Relaxed structures from a DFT study of interstitial H near the interface of SiO2 on 4H-SiC(1-100)

They can include metastable forms and reference structures, such as a clean host or a free molecule. Learned potentials proposed many of the starting structures, and made any amorphous part.

A periodic cell (C160H9O138Si224, charge +1), relaxed in HSE06:
531
Lattice="12.3112 10.0772 0 -12.3112 10.0772 0 -0.1149 0.7693 25.09" pbc="T T T"
Si -4.683 5.167 0.198
Si 4.533 5.28 0.184
C -4.542 7.072 0.21
C 7.77 7.073 0.21
C -7.698 7.193 0.166
C 4.614 7.193 0.166
H -9.268 10.028 0.188
H 3.043 10.029 0.187
Si -4.682 15.245 0.198
Si 4.532 15.357 0.185
Si 1.485 5.293 0.327
C 1.496 7.183 0.252
Si 1.485 15.371 0.329
C 1.496 17.261 0.253
Si -1.558 5.145 0.368
C -1.564 7.037 0.379
Si -1.558 15.222 0.368
C -1.564 17.114 0.38
Si 3.033 2.785 1.131
C -3.155 4.541 1.142
Si -9.248 7.762 1.141
Si -6.139 7.771 1.064
Si 3.064 7.762 1.14
Si 6.172 7.771 1.064
Si 3.032 12.863 1.132
C -3.155 14.619 1.143
C -6.231 14.654 1.062
C 6.079 14.654 1.063
Si -0.011 2.649 1.172
Si -3.121 2.697 1.241
C -0.005 4.535 1.187
C 3.04 4.678 1.194
Si -3.092 7.757 1.211
Si -0.025 7.76 1.194
Si 9.219 7.757 1.211
C -9.261 9.63 1.211
C -0.07 9.638 1.21
C 3.05 9.63 1.211
C -6.137 9.654 1.176
C -3.113 9.653 1.198
C 6.174 9.655 1.176
C 9.198 9.653 1.198
Si -0.011 12.726 1.172
Si -6.209 12.769 1.151
Si -3.121 12.774 1.241
Si 6.102 12.769 1.151
C -0.005 14.613 1.188
C 3.04 14.756 1.196
Si -0.025 17.837 1.195
C -0.071 19.715 1.21
C 1.535 2.087 2.04
Si -7.712 10.28 2.032
Si 4.599 10.281 2.032
C -7.756 12.179 2.013
C 1.535 12.164 2.041
C 4.556 12.179 2.014
C -1.563 2.08 2.084
Si -10.806 10.271 2.052
Si -4.641 10.267 2.102
Si -1.582 10.263 2.108
Si 1.505 10.272 2.052
Si 7.67 10.267 2.102
Si 10.729 10.263 2.108
C -4.673 12.163 2.08
C -1.563 12.158 2.084
C 7.638 12.163 2.079
Si -6.197 5.217 2.881
Si -3.127 5.212 2.924
Si 6.115 5.218 2.881
C -6.157 7.117 2.863
C 3.059 7.139 2.928
C 6.154 7.117 2.862
Si -3.127 15.289 2.924
C 3.059 17.216 2.929
Si -0.024 5.201 2.955
Si 3.05 5.252 2.955
C -3.099 7.108 2.96
C -0.021 7.101 2.953
Si -0.024 15.278 2.957
Si 3.05 15.329 2.957
C -3.099 17.185 2.961
C -0.021 17.178 2.954
Si -1.565 2.704 3.84
Si 1.518 2.707 3.819
C -4.664 4.594 3.808
C -1.58 4.591 3.822
C 1.516 4.596 3.848
C 4.59 4.601 3.811
Si -4.643 7.736 3.818
Si -1.559 7.732 3.842
Si 1.518 7.748 3.829
Si 7.668 7.736 3.818
Si -7.702 7.752 3.788
Si 4.609 7.753 3.787
C -10.807 9.635 3.83
C -7.711 9.641 3.813
C 1.505 9.635 3.83
C 4.6 9.641 3.813
Si -7.736 12.787 3.801
Si -4.655 12.784 3.836
Si -1.565 12.781 3.841
Si 1.518 12.784 3.821
Si 4.574 12.787 3.802
Si 7.655 12.784 3.835
C -4.663 14.672 3.809
C -1.58 14.668 3.824
C 1.516 14.674 3.85
C 4.59 14.678 3.812
Si -1.559 17.809 3.843
Si 1.518 17.824 3.83
C -4.638 9.624 3.857
C -1.571 9.621 3.863
C 7.673 9.624 3.857
C 10.741 9.62 3.864
Si -0.027 0.184 4.725
C -0.025 2.082 4.714
Si -9.259 10.261 4.701
Si -6.183 10.264 4.711
Si -3.103 10.259 4.738
Si -0.027 10.263 4.726
Si 3.052 10.263 4.701
Si 6.128 10.265 4.712
Si 9.207 10.259 4.738
C -9.263 12.157 4.703
C -6.196 12.158 4.695
C -3.107 12.157 4.722
C -0.026 12.159 4.715
C 3.048 12.158 4.704
C 6.115 12.158 4.695
C 9.204 12.157 4.721
Si -4.651 5.227 5.587
Si -1.573 5.226 5.596
Si 1.508 5.228 5.616
Si 4.592 5.229 5.582
C -7.71 7.124 5.577
C -4.641 7.118 5.596
C -1.563 7.115 5.615
C 1.514 7.121 5.613
C 4.601 7.124 5.576
C 7.669 7.118 5.596
Si -4.649 15.304 5.587
Si -1.572 15.303 5.599
Si 1.508 15.304 5.62
Si 4.59 15.305 5.585
C -1.563 17.193 5.616
C 1.514 17.198 5.613
Si -0.034 2.707 6.481
C -3.106 4.595 6.482
C -0.041 4.596 6.497
C 3.055 4.596 6.494
Si -6.176 7.745 6.474
Si -3.101 7.744 6.492
Si -0.03 7.744 6.501
Si 3.062 7.744 6.479
Si 6.134 7.746 6.474
C -9.263 9.63 6.481
C -6.178 9.633 6.484
C -3.096 9.632 6.508
C -0.029 9.631 6.5
C 3.048 9.632 6.481
C 6.133 9.633 6.484
C 9.215 9.632 6.508
Si -9.267 12.783 6.467
Si -6.185 12.782 6.458
Si -3.099 12.783 6.491
Si -0.034 12.785 6.484
Si 3.044 12.783 6.471
Si 6.125 12.782 6.458
Si 9.209 12.783 6.49
C -6.189 14.669 6.466
C -3.105 14.672 6.484
C -0.042 14.674 6.501
C 3.054 14.674 6.498
C 6.121 14.67 6.466
Si -3.102 17.821 6.491
Si -0.029 17.819 6.503
Si 3.061 17.818 6.482
C -0.029 19.707 6.501
C -7.724 12.154 7.326
C 4.589 12.156 7.326
C -1.559 2.088 7.395
C 1.499 2.079 7.357
Si -10.803 10.261 7.371
Si -7.722 10.259 7.351
Si -4.638 10.264 7.369
Si -1.558 10.267 7.396
Si 1.508 10.264 7.372
Si 4.59 10.261 7.352
Si 7.672 10.265 7.369
Si 10.753 10.266 7.394
C -4.646 12.157 7.351
C -1.56 12.166 7.398
C 1.497 12.158 7.358
C 7.664 12.157 7.351
C -6.166 7.117 8.245
C 6.143 7.117 8.247
Si -6.185 15.304 8.227
Si 6.122 15.302 8.23
Si -3.105 5.23 8.256
Si -0.052 5.228 8.273
Si 3.055 5.226 8.272
C -3.098 7.122 8.271
C -0.039 7.119 8.287
C 3.063 7.118 8.269
Si -3.1 15.306 8.26
Si -0.05 15.303 8.281
Si 3.054 15.3 8.28
C -3.1 17.199 8.269
C -0.038 17.196 8.29
C 3.062 17.195 8.271
Si 1.487 2.698 9.116
C -4.655 4.596 9.092
C 1.489 4.587 9.141
Si -7.689 7.73 9.139
Si -4.635 7.748 9.148
Si 1.513 7.747 9.139
Si 4.621 7.736 9.14
Si 7.675 7.75 9.147
C -7.715 9.616 9.12
C -4.629 9.634 9.142
C 4.596 9.617 9.12
C 7.681 9.635 9.142
Si -7.717 12.783 9.07
Si -4.642 12.786 9.112
Si 1.487 12.776 9.123
Si 4.593 12.783 9.075
Si 7.661 12.786 9.114
C -4.654 14.673 9.094
C 1.488 14.666 9.149
Si 1.513 17.817 9.149
Si -1.565 2.714 9.175
C -1.585 4.606 9.205
C 4.609 4.594 9.16
Si -1.579 7.75 9.184
C -10.809 9.63 9.155
C -1.553 9.638 9.177
C 1.501 9.631 9.153
C 10.758 9.638 9.176
Si -1.558 12.791 9.183
C -1.584 14.684 9.213
C 4.609 14.673 9.166
Si -1.581 17.825 9.182
C -9.261 12.122 9.914
C -6.202 12.145 9.945
C 3.052 12.125 9.907
Si -9.251 10.222 10.001
Si 3.06 10.231 10.001
Si -6.18 10.261 9.982
Si -3.093 10.275 10.041
Si 6.129 10.267 9.986
Si 9.216 10.275 10.04
C 6.109 12.149 9.953
C -3.116 12.158 10.018
C 9.195 12.158 10.013
C -0.013 2.095 10.1
Si -0.021 10.271 10.083
C -0.014 12.175 10.107
Si -0.022 20.343 10.079
Si -4.666 5.234 10.835
Si -4.658 15.316 10.835
Si 1.478 5.24 10.892
C -7.645 7.116 10.927
C -4.628 7.134 10.932
C 1.518 7.126 10.915
C 4.661 7.115 10.936
C 7.679 7.135 10.932
Si 1.48 15.312 10.914
C 1.517 17.205 10.929
Si 4.66 5.226 10.958
Si -1.607 5.259 11.002
C -1.596 7.15 11.002
Si -1.593 15.336 11.017
Si 4.647 15.297 10.974
C -1.602 17.231 10.992
Si -9.264 12.787 11.593
Si 3.035 12.778 11.602
C 3.038 4.588 11.721
Si -6.222 12.758 11.681
Si 6.066 12.755 11.702
C 3.033 14.667 11.735
C -3.194 4.565 11.775
Si 3.099 7.708 11.756
Si -6.132 7.801 11.825
Si -0.02 7.762 11.803
Si 6.177 7.811 11.827
C -9.239 9.573 11.792
C 3.073 9.572 11.786
C -6.17 9.679 11.751
C -3.088 9.698 11.832
C 6.138 9.681 11.753
C 9.22 9.699 11.831
Si -3.098 12.765 11.787
Si 9.201 12.764 11.779
C -6.104 14.626 11.843
C -3.192 14.643 11.78
C 6.207 14.628 11.847
Si -0.031 17.836 11.806
Si 3.109 17.767 11.767
Si -0.045 2.753 11.891
C -0.053 4.643 11.907
Si -3.139 7.822 11.871
C -0.016 9.623 11.884
Si -0.012 12.831 11.919
C -0.047 14.728 11.926
Si -3.14 17.899 11.869
C -0.015 19.708 11.886
C 1.604 2.059 12.627
Si -7.711 10.26 12.638
Si 4.592 10.283 12.641
C 1.615 12.132 12.648
C -7.788 12.164 12.573
C -4.71 12.2 12.626
C 4.514 12.171 12.581
C 7.602 12.202 12.627
C -1.58 2.088 12.705
Si -10.742 10.209 12.691
Si 1.572 10.227 12.688
Si -4.658 10.332 12.66
Si 7.646 10.336 12.661
C -1.575 12.165 12.709
Si -1.548 10.293 12.788
Si 10.755 10.29 12.787
O -3.614 4.944 13.128
O -3.617 15.016 13.137
O 3.206 6.929 13.227
O 3.278 17.004 13.221
O 0.002 7.079 13.307
O -0.073 17.182 13.307
Si 2.995 5.343 13.398
Si 2.986 15.412 13.439
O -5.924 7.513 13.455
O 6.381 7.507 13.456
O -3.34 7.572 13.502
Si -5.155 14.527 13.506
Si 7.154 14.527 13.508
O -3.347 17.647 13.498
Si 0.059 5.486 13.587
Si 0.08 15.586 13.615
H -1.655 2.483 13.727
H -1.641 12.554 13.734
O 2.122 12.609 13.926
O -5.021 12.911 13.86
O 7.318 12.916 13.863
O 2.11 2.559 13.973
H 4.63 9.829 14.045
O 1.556 5.065 14.141
H -7.676 9.842 14.053
Si -8.378 12.878 14.11
Si 3.761 12.859 14.114
H 1.684 3.433 14.204
O -4.704 9.733 14.175
O 1.74 9.717 14.216
O 7.607 9.732 14.176
O -10.568 9.77 14.237
O 1.563 15.329 14.183
O 3.999 4.418 14.299
Si -4.653 8.107 14.331
Si 7.653 8.107 14.328
O 4.001 14.483 14.31
O -1.488 9.828 14.359
O 10.82 9.841 14.362
O -5.671 5.126 14.844
O -0.908 5.08 14.805
O -5.712 15.182 14.837
O -0.919 15.175 14.812
O -8.081 12.172 15.486
O 4.192 12.167 15.48
O 2.792 7.741 15.746
Si 1.768 9.009 15.665
O 2.798 17.842 15.74
Si 1.767 19.096 15.673
O -4.651 7.84 15.923
O 7.652 7.833 15.919
Si -1.12 9.425 15.891
O 0.241 18.624 15.949
Si -1.13 19.497 15.89
O 0.241 8.535 15.952
O -1.285 3.1 16.448
Si -0.98 4.686 16.38
O -7.236 6.42 16.445
Si -0.959 14.768 16.378
Si 6.108 15.247 16.367
Si -6.195 15.254 16.375
O 5.082 6.421 16.455
O -1.281 13.185 16.46
O -2.349 8.691 16.606
O -2.356 18.755 16.599
O 2.294 10.101 16.747
Si -8.319 7.536 16.829
Si 3.993 7.539 16.835
O -10.018 10.117 16.755
O -0.786 10.711 16.785
O 11.505 10.704 16.794
Si -8.107 12.925 16.938
Si 4.205 12.922 16.913
O 5.492 13.87 16.942
O -6.837 13.888 16.965
O 2.933 3.835 17.066
O 0.456 4.926 17.13
O -2.187 5.453 17.094
O -7.68 9.036 17.087
O 4.632 9.033 17.081
O 2.966 13.937 17.106
O 0.468 15.012 17.138
O -2.161 15.537 17.112
O -4.886 5.284 17.242
Si -3.8 8.366 17.24
Si 8.503 8.358 17.237
O -4.856 15.336 17.212
Si -0.627 2.037 17.478
Si -0.605 12.121 17.473
O 0.925 2.425 17.711
Si -8.711 10.148 17.728
Si 3.603 10.157 17.715
O 0.943 12.509 17.716
Si 1.526 3.922 17.849
Si 1.543 14.008 17.846
O -8.123 11.651 17.928
O 4.196 11.651 17.92
Si -3.522 5.54 18.011
O -4.529 9.646 17.967
O 7.783 9.643 17.966
Si -3.505 15.611 18.007
O 3.267 7.115 18.221
O 3.26 17.198 18.215
O -3.634 7.148 18.331
O -3.649 17.217 18.327
O -1.285 2.153 18.934
O -1.269 12.218 18.931
O -3.443 4.372 19.147
O -3.448 14.447 19.147
O -9.109 9.603 19.195
O 3.206 9.606 19.184
O 1.821 4.327 19.375
O 1.813 14.415 19.382
Si -4.299 10.211 19.508
Si 8.013 10.21 19.506
Si -8.972 8.021 19.563
Si 3.342 8.031 19.561
O -2.731 9.795 19.642
O 9.583 9.794 19.64
O -4.431 11.871 19.787
O 7.885 11.87 19.785
O -7.496 7.774 20.152
O 4.816 7.779 20.155
Si -3.763 13.335 20.319
Si 8.545 13.337 20.318
O -0.614 8.179 20.364
O -0.612 18.258 20.365
Si -1.04 2.179 20.538
O 2.083 7.638 20.462
O -5.31 9.322 20.469
O 7.005 9.322 20.47
Si -1.033 12.252 20.533
O 2.081 17.705 20.464
Si -1.643 9.388 20.762
Si -1.643 19.465 20.761
Si 1.21 4.351 20.878
Si 1.207 14.427 20.879
O 0.192 3.104 21.006
O 0.409 5.756 21.045
O 0.193 13.177 21.014
O -2.414 2.815 21.094
Si 0.618 7.364 21.074
Si -6.207 8.076 21.075
Si 6.106 8.077 21.076
O -0.788 10.737 21.057
O 11.523 10.741 21.052
O -2.41 12.887 21.087
O 0.4 15.83 21.059
Si 0.615 17.436 21.078
O -5.381 6.688 21.254
O 6.93 6.688 21.255
O -4.533 14.27 21.437
O 7.773 14.271 21.435
O 2.432 4.153 21.953
O -2.631 8.977 21.963
O 9.682 8.98 21.964
O 2.431 14.23 21.956
Si -4.518 5.655 22.173
Si -4.515 15.732 22.172
O -3.078 6.431 22.362
O -3.077 16.511 22.361
O -6.83 8.358 22.531
O 5.485 8.359 22.533
O 0.636 7.9 22.584
O 0.635 17.98 22.585
Si -2.937 7.892 23.084
O -9.373 8.981 23.14
O 2.938 8.98 23.139
Si -2.936 17.971 23.085
Si 2.743 4.512 23.503
Si 2.741 14.59 23.504
Si -7.835 8.937 23.629
Si 4.476 8.938 23.628
O -4.999 5.472 23.724
Si 1.41 8.796 23.661
O -11.547 10.304 23.704
O 0.764 10.303 23.704
O -4.996 15.55 23.723
Si 1.409 18.874 23.663
O 4.091 5.422 23.766
O -7.339 10.497 23.759
O 4.972 10.498 23.759
O 4.091 15.499 23.768
O 1.459 5.422 23.92
O -4.308 8.239 23.927
O 8.005 8.24 23.928
O -1.816 10.947 23.916
O 10.495 10.948 23.915
O -4.66 10.978 23.883
O 7.651 10.979 23.883
O 1.459 15.501 23.922
H -1.622 5.498 24.047
H -1.622 15.576 24.048
O -1.663 8.113 24.065
O -1.663 18.192 24.066
Si -0.328 1.037 24.584
O 2.86 3.267 24.576
Si -0.328 11.115 24.584
Si -6.134 11.197 24.574
Si 6.177 11.197 24.574
Si -3.238 11.285 24.623
Si 9.073 11.285 24.623
O 2.859 13.345 24.578
O -0.091 2.653 24.785
O -0.091 12.73 24.786
O -6.347 12.803 24.765
O 5.964 12.804 24.765
O -3.227 12.905 24.833
O 9.084 12.905 24.833
